Relaxed structures: IrIn8O8

In IrIn8O8, one In atom in 16 (site 2 of 2) was replaced by Ge, Cd or Pb. All runs used one cell of 34 atoms, in which the atoms and the lattice relaxed.

IrIn8O8 (I4/mmm), spin-polarized, relaxed in r2SCAN:
{"group": "I4/mmm", "cell": {"a": 7.256, "c": 10.258}, "sites": [["In", "4d", 0, 0.5, 0.25], ["In", "4e", 0, 0, 0.2557], ["In", "8h", 0.2444, 0.2444, 0.5], ["Ir", "2a", 0, 0, 0], ["O", "16n", 0, 0.2675, 0.3662]]}

IrIn8O8 (I4/mmm), spin-polarized, relaxed in PBEsol (doubtful):
{"group": "I4/mmm", "cell": {"a": 7.246, "c": 10.245}, "sites": [["In", "4d", 0, 0.5, 0.25], ["In", "4e", 0, 0, 0.2551], ["In", "8h", 0.245, 0.245, 0.5], ["Ir", "2a", 0, 0, 0], ["O", "16n", 0, 0.2672, 0.3664]]}

Ge substituting for In (site 2 of 2) in IrIn8O8 (I4/mmm), 1 in 16, spin-polarized, relaxed in r2SCAN:
{"group": "Amm2", "cell": {"a": 10.253, "b": 10.259, "c": 10.079}, "sites": [["Ge", "2b", 0.5, 0, 0.2342], ["In", "2a", 0, 0, 0.2599], ["In", "2a", 0, 0, 0.7449], ["In", "2b", 0.5, 0, 0.7446], ["In", "4c", 0.2457, 0, 0.5021], ["In", "4c", 0.2547, 0, 0.997], ["In", "4d", 0, 0.2462, 0.5021], ["In", "4e", 0.5, 0.2447, 0.9962], ["In", "8f", 0.2535, 0.2447, 0.2505], ["Ir", "2a", 0, 0, 0.0028], ["Ir", "2b", 0.5, 0, 0.4778], ["O", "8f", 0.1334, 0.1332, 0.3676], ["O", "8f", 0.1357, 0.1348, 0.6374], ["O", "8f", 0.367, 0.1327, 0.8637], ["O", "8f", 0.3766, 0.124, 0.1411]]}

Ge substituting for In (site 2 of 2) in IrIn8O8 (I4/mmm), 1 in 16, spin-polarized, relaxed in PBEsol (doubtful):
{"group": "Amm2", "cell": {"a": 10.231, "b": 10.239, "c": 10.081}, "sites": [["Ge", "2b", 0.5, 0, 0.2349], ["In", "2a", 0, 0, 0.2588], ["In", "2a", 0, 0, 0.7465], ["In", "2b", 0.5, 0, 0.7433], ["In", "4c", 0.2459, 0, 0.5026], ["In", "4c", 0.2542, 0, 0.9967], ["In", "4d", 0, 0.2467, 0.5024], ["In", "4e", 0.5, 0.245, 0.9962], ["In", "8f", 0.253, 0.2446, 0.2506], ["Ir", "2a", 0, 0, 0.0031], ["Ir", "2b", 0.5, 0, 0.4774], ["O", "8f", 0.1334, 0.1331, 0.3685], ["O", "8f", 0.1356, 0.1347, 0.637], ["O", "8f", 0.3673, 0.1325, 0.8635], ["O", "8f", 0.3763, 0.1243, 0.1403]]}

Cd substituting for In (site 2 of 2) in IrIn8O8 (I4/mmm), 1 in 16, spin-polarized, relaxed in r2SCAN:
{"group": "Amm2", "cell": {"a": 10.322, "b": 10.328, "c": 10.185}, "sites": [["Cd", "2b", 0.5, 0, 0.2338], ["In", "2a", 0, 0, 0.2575], ["In", "2a", 0, 0, 0.7434], ["In", "2b", 0.5, 0, 0.7624], ["In", "4c", 0.2439, 0, 0.501], ["In", "4c", 0.2539, 0, 0.0013], ["In", "4d", 0, 0.2457, 0.5007], ["In", "4e", 0.5, 0.2447, 0.0016], ["In", "8f", 0.2475, 0.2493, 0.7505], ["Ir", "2a", 0, 0, 0.0002], ["Ir", "2b", 0.5, 0, 0.506], ["O", "8f", 0.1326, 0.1326, 0.6348], ["O", "8f", 0.1334, 0.133, 0.3663], ["O", "8f", 0.3624, 0.1374, 0.1322], ["O", "8f", 0.3673, 0.133, 0.8632]]}

Cd substituting for In (site 2 of 2) in IrIn8O8 (I4/mmm), 1 in 16, spin-polarized, relaxed in PBEsol (doubtful):
{"group": "Amm2", "cell": {"a": 10.29, "b": 10.295, "c": 10.197}, "sites": [["Cd", "2b", 0.5, 0, 0.2363], ["In", "2a", 0, 0, 0.256], ["In", "2a", 0, 0, 0.7449], ["In", "2b", 0.5, 0, 0.7614], ["In", "4c", 0.2445, 0, 0.5008], ["In", "4c", 0.2537, 0, 0.0013], ["In", "4d", 0, 0.246, 0.5006], ["In", "4e", 0.5, 0.2448, 0.0015], ["In", "8f", 0.2473, 0.2495, 0.7503], ["Ir", "2a", 0, 0, 0.0003], ["Ir", "2b", 0.5, 0, 0.5056], ["O", "8f", 0.1326, 0.1325, 0.6341], ["O", "8f", 0.1334, 0.133, 0.3669], ["O", "8f", 0.3628, 0.1372, 0.1317], ["O", "8f", 0.3672, 0.1331, 0.8638]]}

Pb substituting for In (site 2 of 2) in IrIn8O8 (I4/mmm), 1 in 16, spin-polarized, relaxed in r2SCAN:
{"group": "Amm2", "cell": {"a": 10.291, "b": 10.273, "c": 10.28}, "sites": [["In", "2a", 0, 0, 0.2556], ["In", "2a", 0, 0, 0.7452], ["In", "2b", 0.5, 0, 0.7555], ["In", "4c", 0.244, 0, 0.5024], ["In", "4c", 0.2538, 0, 0.997], ["In", "4d", 0, 0.2443, 0.4997], ["In", "4e", 0.5, 0.2447, 0], ["In", "8f", 0.2485, 0.2494, 0.7501], ["Ir", "2a", 0, 0, 0.0001], ["Ir", "2b", 0.5, 0, 0.5023], ["O", "8f", 0.1328, 0.1339, 0.634], ["O", "8f", 0.1339, 0.1337, 0.3666], ["O", "8f", 0.3651, 0.1344, 0.1327], ["O", "8f", 0.3668, 0.1341, 0.8649], ["Pb", "2b", 0.5, 0, 0.2496]]}

Pb substituting for In (site 2 of 2) in IrIn8O8 (I4/mmm), 1 in 16, spin-polarized, relaxed in PBEsol (doubtful):
{"group": "Amm2", "cell": {"a": 10.265, "b": 10.264, "c": 10.27}, "sites": [["In", "2a", 0, 0, 0.2547], ["In", "2a", 0, 0, 0.7461], ["In", "2b", 0.5, 0, 0.7549], ["In", "4c", 0.2441, 0, 0.5023], ["In", "4c", 0.2534, 0, 0.997], ["In", "4d", 0, 0.2454, 0.4998], ["In", "4e", 0.5, 0.2452, 0.9999], ["In", "8f", 0.2481, 0.2493, 0.7502], ["Ir", "2a", 0, 0, 0.0002], ["Ir", "2b", 0.5, 0, 0.5023], ["O", "8f", 0.1328, 0.1335, 0.6337], ["O", "8f", 0.1339, 0.1333, 0.3669], ["O", "8f", 0.3652, 0.1344, 0.1324], ["O", "8f", 0.3669, 0.134, 0.8652], ["Pb", "2b", 0.5, 0, 0.2497]]}
